Relaxed point defects in Zr3Pd12Cd (P4/mmm)

Each is one defect in a periodic cell, named by the atoms that it adds and removes. Nearby atoms may have rearranged, and its site needn't be the most stable one. Unless it was free, the lattice is the bulk crystal's, which may come from another functional.

One interstitial C atom (CCd2Pd24Zr6), relaxed in r2SCAN with the lattice free:
33
Lattice="-4.0218 -4.0218 0 -4.0217 0 16.0451 0 0 -32.0903" pbc="T T T"
Pd -6.013 -3.998 -21.961
Pd -4.008 -1.993 -21.961
Pd -6.013 -4.006 -18.01
Pd -4 -1.993 -18.01
Pd -6.013 -1.993 -16.026
Pd -6.013 -4.002 -14.052
Pd -4.004 -1.993 -14.052
Zr -8.024 -4.004 -12.093
Pd -6.013 -1.993 -12.062
Pd -3.962 -1.993 -10.077
Pd -1.991 -0.022 -10.077
C -6.013 -1.993 -9.934
Cd -8.024 -4.004 -7.94
Pd -6.013 -1.993 -7.941
Pd -6.013 -4.009 -5.916
Pd -3.997 -1.993 -5.916
Zr -8.024 -4.004 -4.063
Pd -6.013 -1.993 -3.945
Pd -6.013 -4.002 -1.965
Pd -4.004 -1.993 -1.965
Zr -8.024 -4.004 -0.056
Pd -6.013 -1.993 0.028
Pd -6.013 -4.005 1.993
Pd -4 -1.993 1.993
Zr -8.024 -4.004 3.952
Pd -6.013 -1.993 3.976
Pd -6.013 -3.964 5.968
Pd -4.042 -1.993 5.968
Cd -8.024 -4.004 8.105
Pd -6.013 -1.993 8.051
Zr -8.024 -4.004 11.982
Pd -6.013 -1.993 12.11
Zr -8.024 -4.004 15.989
